Relaxed structures from a DFT study of the fcc Cu(111) / about 10 Å of melt-quenched Ta2N / fcc Cu(111) junction

They can include metastable forms and reference structures, such as a clean host or a free molecule. Learned potentials proposed many of the starting structures, and made any amorphous part.

The stack (Cu140N19Ta38), relaxed in r2SCAN under constraints:
197
Lattice="8.7588 0 0 2.1897 8.8496 0 0 0 43" pbc="T T F"
Cu 2.92 0 6.5
Cu 7.299 0 6.5
Cu 0.73 1.264 6.5
Cu 5.109 1.264 6.5
Cu 2.92 2.528 6.5
Cu 7.299 2.528 6.5
Cu 5.109 3.793 6.5
Cu 9.489 3.793 6.5
Cu 2.92 5.057 6.5
Cu 7.299 5.057 6.5
Cu 5.109 6.321 6.5
Cu 9.489 6.321 6.5
Cu 2.92 7.585 6.5
Cu 7.299 7.585 6.5
Cu 1.46 0 8.564
Cu 5.839 0 8.564
Cu 3.65 1.264 8.564
Cu 8.029 1.264 8.564
Cu 1.46 2.528 8.564
Cu 5.839 2.528 8.564
Cu 3.65 3.793 8.564
Cu 8.029 3.793 8.564
Cu 1.46 5.057 8.564
Cu 5.839 5.057 8.564
Cu 3.65 6.321 8.564
Cu 8.029 6.321 8.564
Cu 5.839 7.585 8.564
Cu 10.219 7.585 8.564
Cu 4.363 0.022 10.603
Cu 2.175 1.276 10.621
Cu 6.571 1.265 10.597
Cu 8.754 2.525 10.633
Cu 4.377 2.555 10.622
Cu 2.19 3.815 10.619
Cu 6.55 3.786 10.633
Cu 8.751 5.053 10.603
Cu 2.21 6.322 10.627
Cu 6.556 6.333 10.619
Cu 4.377 7.578 10.638
Cu 8.755 7.591 10.596
Cu 2.199 8.832 10.632
Cu 4.396 5.058 10.66
Cu 5.121 1.3 12.63
Cu 7.27 5.05 12.63
Cu 9.5 6.329 12.603
Cu 7.275 7.637 12.63
Cu 7.282 0.016 12.65
Cu 0.706 1.219 12.714
Cu 7.265 2.532 12.686
Cu 2.904 2.556 12.653
Cu 9.499 3.784 12.673
Cu 2.962 5.061 12.731
Cu 5.068 8.84 12.67
Cu 5.106 6.317 12.769
Cu 2.945 7.565 12.771
Cu 5.086 3.773 12.85
Cu 3.68 1.263 14.558
Cu 8.021 6.36 14.563
Cu 7.936 1.344 14.744
Cu 1.438 2.386 14.732
Cu 8.046 3.819 14.662
Cu 1.459 5.155 14.67
Cu 10.166 7.67 14.695
Cu 5.829 0.146 14.754
Cu 5.897 7.637 14.781
Cu 5.865 5.081 14.85
Cu 3.476 3.768 15.004
Cu 3.689 6.293 15.036
Cu 3.691 8.768 15.037
Cu 5.67 2.663 15.365
Ta 1.191 3.685 16.89
Ta 7.768 7.367 16.872
Ta 3.184 1.688 17.004
Ta 7.236 4.376 17.131
Ta 1.999 6.701 17.088
Ta 0.255 0.812 17.197
N 8.964 5.595 17.227
Ta 4.414 4.745 17.371
Ta 4.805 7.67 17.37
N 8.071 2.572 17.547
N 6.225 6.146 17.587
N 9.47 8.38 17.603
N 4.363 0.112 17.693
Ta 6.151 1.393 17.65
N 2.552 4.929 18.171
Ta 9.542 5.186 19.266
Ta 2.548 3.124 19.413
Ta 8.178 2.845 19.645
Ta 1.089 0.367 19.677
Ta 3.723 0.538 19.688
Ta 6.681 6.128 19.68
Ta 9.541 7.735 19.673
Ta 5.285 3.446 19.81
Ta 3.611 6.19 19.807
N 7.524 7.991 20.123
Ta 6.205 1.051 20.514
N 0.996 3.751 20.888
N 6.943 4.347 20.948
N 2.478 7.762 20.937
N 5.297 6.964 21.027
Ta 2.667 4.601 21.945
Ta 8.592 5.227 21.943
Ta 1.312 1.973 22.03
Ta 5.375 5.155 22.207
Ta 6.853 7.917 22.188
Ta 4.131 2.162 22.311
N 8.85 7.143 22.426
Ta 3.928 7.517 22.468
Ta 10.048 8.788 22.48
N 5.981 0.932 22.568
Ta 6.932 2.862 22.621
N 0.937 0.431 23.418
N 1.363 4.975 23.638
N 6.484 4.509 23.869
N 7.021 8.067 24.331
Ta 2.901 0.337 24.415
N 4.075 1.987 24.462
Ta 8.861 6.905 24.479
Ta 2.299 3.1 24.585
Ta 5.984 0.883 24.728
Ta 8.376 4.354 24.688
Ta 3.055 5.66 24.71
Ta 5.996 6.352 24.707
N 4.224 7.332 24.719
Ta 8.701 1.817 24.817
Ta 5.132 3.593 25.034
Ta 2.357 8.176 25.134
Cu 2.588 1.665 27.021
Cu 6.997 1.848 27.003
Cu 9.267 3.124 27.05
Cu 2.729 4.215 27.04
Cu 9.299 5.614 26.96
Cu 9.194 8.181 27.005
Cu 7.008 4.296 27.062
Cu 4.847 5.455 27.1
Cu 7.092 6.76 27.111
Cu 4.825 8.004 27.119
Cu 4.756 0.43 27.188
Cu 0.446 0.581 27.32
Cu 2.629 6.763 27.308
Cu 4.805 2.873 27.426
Cu 8.489 4.297 29.148
Cu 6.294 0.503 29.17
Cu 8.464 1.801 29.243
Cu 1.918 2.969 29.154
Cu 1.894 5.475 29.229
Cu 6.291 5.519 29.201
Cu 4.109 6.765 29.242
Cu 8.521 6.807 29.151
Cu 6.297 8.004 29.212
Cu 1.923 0.435 29.253
Cu 4.054 1.672 29.318
Cu 6.32 3.028 29.277
Cu 4.08 4.269 29.263
Cu 10.652 8.07 29.256
Cu 3.373 0.44 31.315
Cu 7.747 0.484 31.283
Cu 1.185 1.732 31.277
Cu 5.566 1.739 31.293
Cu 3.363 3 31.301
Cu 7.76 3.022 31.302
Cu 1.176 4.245 31.274
Cu 5.556 4.276 31.304
Cu 3.358 5.531 31.301
Cu 7.756 5.536 31.257
Cu 5.566 6.785 31.294
Cu 9.936 6.787 31.281
Cu 3.366 8.05 31.3
Cu 7.762 8.058 31.259
Cu 0.451 0.466 33.346
Cu 4.83 0.466 33.346
Cu 2.641 1.73 33.346
Cu 7.02 1.73 33.346
Cu 4.83 2.994 33.346
Cu 9.21 2.994 33.346
Cu 2.641 4.258 33.346
Cu 7.02 4.258 33.346
Cu 4.83 5.523 33.346
Cu 9.21 5.523 33.346
Cu 2.641 6.787 33.346
Cu 7.02 6.787 33.346
Cu 4.83 8.051 33.346
Cu 9.21 8.051 33.346
Cu 1.911 0.466 35.41
Cu 6.29 0.466 35.41
Cu 4.1 1.73 35.41
Cu 8.48 1.73 35.41
Cu 1.911 2.994 35.41
Cu 6.29 2.994 35.41
Cu 4.1 4.258 35.41
Cu 8.48 4.258 35.41
Cu 1.911 5.523 35.41
Cu 6.29 5.523 35.41
Cu 4.1 6.787 35.41
Cu 8.48 6.787 35.41
Cu 6.29 8.051 35.41
Cu 10.67 8.051 35.41

The stack (Cu140N19Ta38), relaxed in r2SCAN under constraints:
197
Lattice="8.7588 0 0 2.1897 8.8496 0 0 0 43" pbc="T T F"
Cu 2.92 0 6.5
Cu 7.299 0 6.5
Cu 0.73 1.264 6.5
Cu 5.109 1.264 6.5
Cu 2.92 2.528 6.5
Cu 7.299 2.528 6.5
Cu 5.109 3.793 6.5
Cu 9.489 3.793 6.5
Cu 2.92 5.057 6.5
Cu 7.299 5.057 6.5
Cu 5.109 6.321 6.5
Cu 9.489 6.321 6.5
Cu 2.92 7.585 6.5
Cu 7.299 7.585 6.5
Cu 1.46 0 8.564
Cu 5.839 0 8.564
Cu 3.65 1.264 8.564
Cu 8.029 1.264 8.564
Cu 1.46 2.528 8.564
Cu 5.839 2.528 8.564
Cu 3.65 3.793 8.564
Cu 8.029 3.793 8.564
Cu 1.46 5.057 8.564
Cu 5.839 5.057 8.564
Cu 3.65 6.321 8.564
Cu 8.029 6.321 8.564
Cu 5.839 7.585 8.564
Cu 10.219 7.585 8.564
Cu 0.028 0.014 10.64
Cu 4.34 0.02 10.581
Cu 6.565 1.272 10.613
Cu 4.354 2.546 10.611
Cu 2.2 3.799 10.648
Cu 6.552 3.758 10.605
Cu 8.767 5.039 10.572
Cu 4.386 5.066 10.644
Cu 2.232 6.341 10.605
Cu 6.543 6.296 10.58
Cu 8.757 7.604 10.571
Cu 2.182 1.274 10.71
Cu 8.752 2.519 10.676
Cu 4.391 7.589 10.705
Cu 9.513 6.34 12.521
Cu 7.211 7.565 12.511
Cu 7.316 0.027 12.622
Cu 5.04 1.265 12.599
Cu 7.295 4.979 12.559
Cu 5.075 3.785 12.703
Cu 9.535 3.802 12.691
Cu 2.945 5.094 12.712
Cu 0.729 1.307 12.848
Cu 2.957 2.539 12.812
Cu 7.248 2.512 12.767
Cu 5.092 6.283 12.83
Cu 2.913 7.618 12.799
Cu 5.077 8.832 12.85
Cu 8.009 6.296 14.383
Cu 7.93 8.763 14.449
Cu 1.457 5.222 14.649
Cu 8.203 3.739 14.742
Cu 10.023 7.61 14.71
Cu 5.571 2.409 14.756
Cu 6.044 4.868 14.761
Cu 7.858 1.284 14.905
Cu 1.701 2.659 14.932
Cu 5.86 7.416 14.906
Cu 1.294 0.169 15.027
Cu 3.595 1.061 14.996
Cu 3.702 4.104 14.956
Cu 3.523 6.579 15.104
Ta 6.741 3.088 16.934
Ta 8.043 5.954 16.872
Ta 5.633 0.151 16.989
N 8.741 3.992 17.006
Ta 4.963 5.536 17.055
N 6.465 7.248 17.082
Ta 2.011 8.024 17.141
N 7.519 1.105 17.16
Ta 3.836 2.602 17.189
Ta 1.957 4.835 17.181
Ta 0.681 2.045 17.297
Ta 4.862 8.496 17.269
N 6.626 4.899 18.175
N 2.418 1.503 18.307
N 7.956 8.566 19.038
Ta 8.307 4.139 19.19
Ta 7.042 1.391 19.365
Ta 6.66 6.719 19.439
N 5.016 8.008 19.362
Ta 5.357 3.828 19.507
Ta 3.699 6.307 19.491
Ta 9.563 7.145 19.467
Ta 4.087 0.882 19.609
Ta 2.248 3.392 19.617
Ta 1.129 0.355 19.652
N 8.931 2.175 19.677
N 5.482 2.043 20.641
N 3.694 4.453 20.738
N 2.629 1.776 20.827
N 9.501 4.414 20.834
N 7.96 7.01 21.013
Ta 8.765 2.663 21.951
Ta 3.112 7.495 22.046
Ta 4.068 2.762 22.124
Ta 7.741 5.211 22.061
Ta 2.113 4.932 22.214
Ta 5.039 5.446 22.172
Ta 6.396 1.204 22.303
Ta 6.378 7.951 22.322
Ta 9.31 7.567 22.38
N 8.506 0.524 22.501
Ta 2.017 0.911 22.502
N 3.524 6.093 23.521
Ta 6.367 3.254 23.893
N 8.546 6.224 23.86
Ta 1.999 2.969 24.438
N 6.364 7.998 24.397
Ta 8.539 0.919 24.512
Ta 4.227 1.262 24.626
N 6.409 1.288 24.577
N 2.004 0.928 24.691
Ta 4.327 7.753 24.721
Ta 8.651 4.348 24.793
Ta 4.115 4.547 24.794
Ta 6.536 5.933 24.781
Ta 1.856 6.317 24.818
Ta 8.353 8.131 24.938
Cu 7.219 1.485 26.937
Cu 9.332 2.75 26.919
Cu 4.97 2.854 26.889
Cu 0.749 0.173 27.043
Cu 2.862 1.538 27.033
Cu 2.745 4.039 26.981
Cu 7.162 4.053 26.957
Cu 9.452 5.338 27.124
Cu 5.14 5.388 27.094
Cu 3.049 6.56 27.079
Cu 9.618 7.817 27.125
Cu 5.066 0.301 27.188
Cu 7.403 6.617 27.184
Cu 5.208 7.84 27.219
Cu 6.516 2.764 29.034
Cu 6.578 0.247 29.14
Cu 2.179 0.274 29.139
Cu 8.724 1.503 29.052
Cu 4.339 1.555 29.141
Cu 2.122 2.792 29.091
Cu 8.708 4.032 29.094
Cu 4.343 4.059 29.078
Cu 2.193 5.315 29.137
Cu 6.57 5.305 29.161
Cu 4.4 6.574 29.218
Cu 8.798 6.58 29.228
Cu 2.229 7.818 29.2
Cu 6.598 7.836 29.244
Cu 3.637 0.272 31.214
Cu 8.027 0.265 31.197
Cu 1.436 1.531 31.184
Cu 5.827 1.523 31.186
Cu 3.624 2.796 31.185
Cu 8.008 2.777 31.161
Cu 1.439 4.049 31.183
Cu 5.825 4.03 31.175
Cu 3.644 5.305 31.215
Cu 8.023 5.303 31.214
Cu 5.843 6.565 31.244
Cu 10.23 6.569 31.243
Cu 3.661 7.854 31.233
Cu 8.042 7.851 31.244
Cu 0.724 0.249 33.265
Cu 5.104 0.249 33.265
Cu 2.914 1.514 33.265
Cu 7.294 1.514 33.265
Cu 0.724 2.778 33.265
Cu 5.104 2.778 33.265
Cu 2.914 4.042 33.265
Cu 7.294 4.042 33.265
Cu 5.104 5.306 33.265
Cu 9.483 5.306 33.265
Cu 2.914 6.571 33.265
Cu 7.294 6.571 33.265
Cu 5.104 7.835 33.265
Cu 9.483 7.835 33.265
Cu 2.184 0.249 35.329
Cu 6.564 0.249 35.329
Cu 4.374 1.514 35.329
Cu 8.753 1.514 35.329
Cu 2.184 2.778 35.329
Cu 6.564 2.778 35.329
Cu 4.374 4.042 35.329
Cu 8.753 4.042 35.329
Cu 2.184 5.306 35.329
Cu 6.564 5.306 35.329
Cu 4.374 6.571 35.329
Cu 8.753 6.571 35.329
Cu 2.184 7.835 35.329
Cu 6.564 7.835 35.329

The stack (Cu140N19Ta38), relaxed in r2SCAN under constraints:
197
Lattice="8.7588 0 0 2.1897 8.8496 0 0 0 43" pbc="T T F"
Cu 2.92 0 6.5
Cu 7.299 0 6.5
Cu 0.73 1.264 6.5
Cu 5.109 1.264 6.5
Cu 2.92 2.528 6.5
Cu 7.299 2.528 6.5
Cu 5.109 3.793 6.5
Cu 9.489 3.793 6.5
Cu 2.92 5.057 6.5
Cu 7.299 5.057 6.5
Cu 5.109 6.321 6.5
Cu 9.489 6.321 6.5
Cu 2.92 7.585 6.5
Cu 7.299 7.585 6.5
Cu 1.46 0 8.564
Cu 5.839 0 8.564
Cu 3.65 1.264 8.564
Cu 8.029 1.264 8.564
Cu 1.46 2.528 8.564
Cu 5.839 2.528 8.564
Cu 3.65 3.793 8.564
Cu 8.029 3.793 8.564
Cu 1.46 5.057 8.564
Cu 5.839 5.057 8.564
Cu 3.65 6.321 8.564
Cu 8.029 6.321 8.564
Cu 5.839 7.585 8.564
Cu 10.219 7.585 8.564
Cu 4.381 0.006 10.637
Cu 2.199 1.262 10.587
Cu 6.571 1.272 10.642
Cu 4.403 2.521 10.613
Cu 8.746 2.538 10.611
Cu 2.186 3.807 10.592
Cu 6.567 3.802 10.638
Cu 4.383 5.059 10.638
Cu 8.747 5.081 10.619
Cu 2.18 6.332 10.64
Cu 6.568 6.328 10.623
Cu 8.745 7.591 10.631
Cu 10.938 8.83 10.602
Cu 4.379 7.588 10.65
Cu 0.73 1.222 12.566
Cu 2.951 2.546 12.582
Cu 9.458 3.838 12.627
Cu 2.918 0.046 12.713
Cu 7.289 2.533 12.741
Cu 5.096 3.742 12.724
Cu 7.288 5.035 12.716
Cu 2.888 5.068 12.67
Cu 5.149 6.304 12.708
Cu 9.451 6.337 12.738
Cu 2.921 7.607 12.74
Cu 7.288 7.591 12.705
Cu 9.477 8.822 12.683
Cu 5.153 1.241 12.763
Cu 1.448 2.487 14.436
Cu 8.158 1.174 14.627
Cu 3.681 6.356 14.64
Cu 5.881 7.731 14.724
Cu 3.738 1.471 14.755
Cu 3.479 3.831 14.752
Cu 5.88 4.785 14.781
Cu 7.846 6.256 14.83
Cu 8.09 3.711 14.885
Cu 1.34 5.109 14.854
Cu 10.237 7.547 14.871
Cu 8.104 8.746 14.907
Cu 1.538 0.057 14.968
Cu 6.049 2.298 15.201
N 4.351 5.131 16.183
N 4.913 8.202 16.523
Ta 1.656 2.985 16.829
Ta 5.792 6.314 17.01
Ta 7.362 0.712 17.099
Ta 4.296 0.443 17.234
Ta 4.723 3.351 17.166
Ta 2.71 5.727 17.166
Ta 8.807 6.604 17.168
N 8.937 1.898 17.642
Ta 7.618 3.685 17.57
N 10.59 7.729 17.564
N 9.682 4.674 17.93
N 3.198 2.123 17.964
N 8.19 8.395 18.156
N 7.298 5.706 18.343
Ta 3.741 8.133 18.26
N 4.954 6.564 18.894
Ta 2.624 3.842 19.224
Ta 6.752 7.621 19.455
Ta 5.806 4.777 19.642
Ta 8.958 1.893 19.686
N 7.51 3.421 19.691
Ta 9.75 8.181 19.65
Ta 8.791 5.147 19.885
Ta 3.246 1.286 19.965
Ta 6.057 1.874 19.962
Ta 3.451 6.171 20.301
N 1.808 5.144 20.839
N 8.393 6.971 20.848
Ta 3.365 8.652 21.161
N 4.551 1.556 21.48
N 4.978 5.476 21.504
Ta 7.706 8.666 21.921
Ta 7.605 3.465 21.979
Ta 1.717 3.496 22.053
Ta 10.04 6.764 22.229
Ta 4.79 3.477 22.267
Ta 6.914 6.018 22.252
Ta 7.928 0.859 22.543
Ta 3.003 0.714 22.954
Ta 4.028 6.43 23.09
N 6.389 2.476 23.536
N 3.137 2.671 23.595
N 6.833 8.777 23.884
Ta 9.026 4.982 24.181
N 7.268 6.147 24.402
Ta 6.377 4.293 24.719
Ta 8.533 7.823 24.655
Ta 3.001 8.735 24.698
Ta 1.406 2.456 24.827
Ta 4.73 1.756 24.924
Ta 3.6 4.279 24.922
Ta 5.683 7.316 24.951
Ta 7.444 1.657 25.293
N 8.378 3.464 25.344
Ta 2.175 6.449 25.279
Cu 2.998 2.455 27.072
Cu 5.197 3.562 27.11
Cu 9.662 8.604 27.122
Cu 5.207 8.84 27.098
Cu 0.778 1.186 27.232
Cu 9.466 3.712 27.161
Cu 5.1 6.039 27.168
Cu 7.265 7.442 27.243
Cu 5.329 1.009 27.301
Cu 9.401 6.192 27.327
Cu 7.262 4.936 27.391
Cu 2.889 4.961 27.384
Cu 3.151 7.545 27.355
Cu 7.315 2.422 27.666
Cu 2.254 1.133 29.292
Cu 4.43 2.391 29.267
Cu 2.227 3.633 29.317
Cu 8.78 7.475 29.342
Cu 2.237 8.74 29.346
Cu 6.597 8.728 29.342
Cu 8.866 2.399 29.431
Cu 4.41 4.915 29.353
Cu 8.799 4.903 29.363
Cu 2.218 6.233 29.369
Cu 6.593 6.218 29.365
Cu 4.466 7.463 29.36
Cu 6.612 1.086 29.474
Cu 6.569 3.711 29.482
Cu 3.698 1.147 31.406
Cu 1.528 2.404 31.442
Cu 3.691 3.665 31.404
Cu 1.513 4.932 31.414
Cu 3.689 6.207 31.422
Cu 8.078 6.191 31.416
Cu 5.883 7.472 31.439
Cu 10.253 7.472 31.427
Cu 3.698 8.733 31.411
Cu 8.085 1.141 31.456
Cu 5.866 2.406 31.451
Cu 8.081 3.666 31.458
Cu 5.872 4.962 31.459
Cu 8.057 8.711 31.451
Cu 0.774 1.142 33.491
Cu 5.154 1.142 33.491
Cu 2.964 2.406 33.491
Cu 7.344 2.406 33.491
Cu 5.154 3.67 33.491
Cu 9.533 3.67 33.491
Cu 2.964 4.934 33.491
Cu 7.344 4.934 33.491
Cu 5.154 6.199 33.491
Cu 9.533 6.199 33.491
Cu 2.964 7.463 33.491
Cu 7.344 7.463 33.491
Cu 5.154 8.727 33.491
Cu 9.533 8.727 33.491
Cu 2.234 1.142 35.555
Cu 6.614 1.142 35.555
Cu 4.424 2.406 35.555
Cu 8.803 2.406 35.555
Cu 2.234 3.67 35.555
Cu 6.614 3.67 35.555
Cu 4.424 4.934 35.555
Cu 8.803 4.934 35.555
Cu 2.234 6.199 35.555
Cu 6.614 6.199 35.555
Cu 4.424 7.463 35.555
Cu 8.803 7.463 35.555
Cu 2.234 8.727 35.555
Cu 6.614 8.727 35.555

One of the parted halves (Cu84N19Ta38), relaxed in r2SCAN with the first 28 atoms held:
141
Lattice="8.7588 0 0 2.1897 8.8496 0 0 0 43" pbc="T T F"
Cu 0.451 0.466 33.346
Cu 4.83 0.466 33.346
Cu 2.641 1.73 33.346
Cu 7.02 1.73 33.346
Cu 4.83 2.994 33.346
Cu 9.21 2.994 33.346
Cu 2.641 4.258 33.346
Cu 7.02 4.258 33.346
Cu 4.83 5.523 33.346
Cu 9.21 5.523 33.346
Cu 2.641 6.787 33.346
Cu 7.02 6.787 33.346
Cu 4.83 8.051 33.346
Cu 9.21 8.051 33.346
Cu 1.911 0.466 35.41
Cu 6.29 0.466 35.41
Cu 4.1 1.73 35.41
Cu 8.48 1.73 35.41
Cu 1.911 2.994 35.41
Cu 6.29 2.994 35.41
Cu 4.1 4.258 35.41
Cu 8.48 4.258 35.41
Cu 1.911 5.523 35.41
Cu 6.29 5.523 35.41
Cu 4.1 6.787 35.41
Cu 8.48 6.787 35.41
Cu 6.29 8.051 35.41
Cu 10.67 8.051 35.41
Cu 3.873 1.609 14.34
Cu 8.294 6.76 14.313
Cu 1.608 2.71 14.434
Cu 8.291 4.174 14.57
Cu 1.666 5.493 14.67
Cu 6.169 8.003 14.735
Cu 6.082 0.515 14.901
Cu 10.409 8.073 14.851
Cu 6.217 5.484 15.033
Cu 3.97 6.602 15.039
Cu 3.645 4.028 15.097
Cu 1.742 0.327 15.303
Cu 8.235 1.775 15.286
Cu 5.843 2.944 15.55
Ta 3.668 1.656 16.824
Ta 1.538 3.591 16.767
Ta 8.189 7.248 16.75
Ta 2.366 6.648 17.02
Ta 7.59 4.259 17.091
N 9.33 5.49 17.062
Ta 5.225 7.608 17.174
Ta 4.737 4.733 17.398
N 6.579 6.039 17.431
N 4.776 0.032 17.517
N 8.469 2.424 17.459
Ta 6.585 1.256 17.588
N 9.896 8.307 17.596
Ta 0.799 0.716 17.739
N 2.855 4.888 18.117
Ta 9.823 5.208 19.149
Ta 2.699 2.997 19.35
Ta 3.841 0.314 19.469
Ta 8.308 2.992 19.633
Ta 6.918 6.142 19.552
Ta 9.793 7.718 19.638
Ta 5.439 3.347 19.726
Ta 3.867 6.436 19.726
N 7.745 8.003 20.104
Ta 1.14 0.709 20.305
Ta 6.461 1.04 20.462
N 1.185 3.874 20.809
N 7.037 4.365 20.87
N 5.478 7.06 20.964
N 2.631 7.76 21.035
Ta 2.881 4.592 21.877
Ta 8.715 5.227 21.854
Ta 5.529 5.236 22.128
Ta 7.016 7.948 22.142
Ta 4.043 1.997 22.151
Ta 1.111 2.254 22.305
N 8.984 7.126 22.424
N 6.073 0.937 22.509
Ta 4.118 7.623 22.517
Ta 7.029 2.848 22.594
Ta 10.18 8.766 22.561
N 1.025 0.478 23.602
N 1.51 4.933 23.551
N 6.59 4.519 23.792
N 4.172 1.987 24.322
N 7.121 8.039 24.339
Ta 8.95 6.901 24.464
Ta 3.012 0.332 24.556
Ta 8.492 4.344 24.609
Ta 3.163 5.636 24.63
Ta 6.047 0.881 24.677
Ta 2.422 3.075 24.656
Ta 6.099 6.324 24.697
N 4.336 7.321 24.744
Ta 8.708 1.818 24.951
Ta 5.242 3.583 24.957
Ta 2.455 8.134 25.205
Cu 9.29 5.627 26.934
Cu 2.559 1.657 27.02
Cu 6.953 1.858 27.021
Cu 2.703 4.241 27.048
Cu 7.032 4.313 26.988
Cu 9.21 8.187 27.001
Cu 4.746 0.442 27.149
Cu 9.258 3.151 27.103
Cu 4.858 5.43 27.067
Cu 7.093 6.781 27.133
Cu 4.824 7.983 27.145
Cu 2.642 6.726 27.331
Cu 0.425 0.581 27.373
Cu 4.753 2.889 27.359
Cu 6.291 0.5 29.159
Cu 1.917 2.965 29.166
Cu 6.293 3.037 29.237
Cu 4.071 4.271 29.247
Cu 8.467 4.307 29.156
Cu 1.878 5.467 29.244
Cu 6.285 5.522 29.183
Cu 8.523 6.81 29.151
Cu 6.304 8.019 29.211
Cu 1.928 0.436 29.268
Cu 4.06 1.683 29.298
Cu 8.448 1.813 29.264
Cu 4.114 6.761 29.251
Cu 10.654 8.057 29.272
Cu 3.378 0.446 31.314
Cu 7.743 0.483 31.285
Cu 1.18 1.733 31.283
Cu 5.567 1.742 31.281
Cu 3.364 3.001 31.298
Cu 7.744 3.027 31.298
Cu 1.167 4.24 31.279
Cu 5.551 4.279 31.292
Cu 3.355 5.528 31.301
Cu 7.749 5.541 31.257
Cu 5.566 6.789 31.292
Cu 9.933 6.785 31.289
Cu 3.367 8.049 31.307
Cu 7.763 8.061 31.259

One of the parted halves (Cu56), relaxed in r2SCAN with the first 28 atoms held:
56
Lattice="8.7588 0 0 2.1897 8.8496 0 0 0 43" pbc="T T F"
Cu 2.92 0 6.5
Cu 7.299 0 6.5
Cu 0.73 1.264 6.5
Cu 5.109 1.264 6.5
Cu 2.92 2.528 6.5
Cu 7.299 2.528 6.5
Cu 5.109 3.793 6.5
Cu 9.489 3.793 6.5
Cu 2.92 5.057 6.5
Cu 7.299 5.057 6.5
Cu 5.109 6.321 6.5
Cu 9.489 6.321 6.5
Cu 2.92 7.585 6.5
Cu 7.299 7.585 6.5
Cu 1.46 0 8.564
Cu 5.839 0 8.564
Cu 3.65 1.264 8.564
Cu 8.029 1.264 8.564
Cu 1.46 2.528 8.564
Cu 5.839 2.528 8.564
Cu 3.65 3.793 8.564
Cu 8.029 3.793 8.564
Cu 1.46 5.057 8.564
Cu 5.839 5.057 8.564
Cu 3.65 6.321 8.564
Cu 8.029 6.321 8.564
Cu 5.839 7.585 8.564
Cu 10.219 7.585 8.564
Cu 4.374 0 10.618
Cu 8.754 0 10.618
Cu 2.185 1.264 10.618
Cu 6.564 1.264 10.618
Cu 4.374 2.528 10.618
Cu 8.754 2.529 10.618
Cu 2.185 3.793 10.618
Cu 6.564 3.793 10.618
Cu 4.374 5.057 10.618
Cu 8.754 5.057 10.618
Cu 2.184 6.321 10.618
Cu 6.564 6.321 10.618
Cu 4.374 7.586 10.618
Cu 8.754 7.585 10.618
Cu 0.724 1.262 12.657
Cu 5.104 1.262 12.658
Cu 2.914 2.526 12.657
Cu 7.293 2.526 12.658
Cu 5.104 3.79 12.658
Cu 9.483 3.79 12.658
Cu 2.914 5.054 12.658
Cu 7.293 5.055 12.658
Cu 5.104 6.319 12.657
Cu 9.483 6.319 12.658
Cu 2.914 7.583 12.657
Cu 7.293 7.583 12.658
Cu 5.104 8.847 12.657
Cu 9.483 8.847 12.658
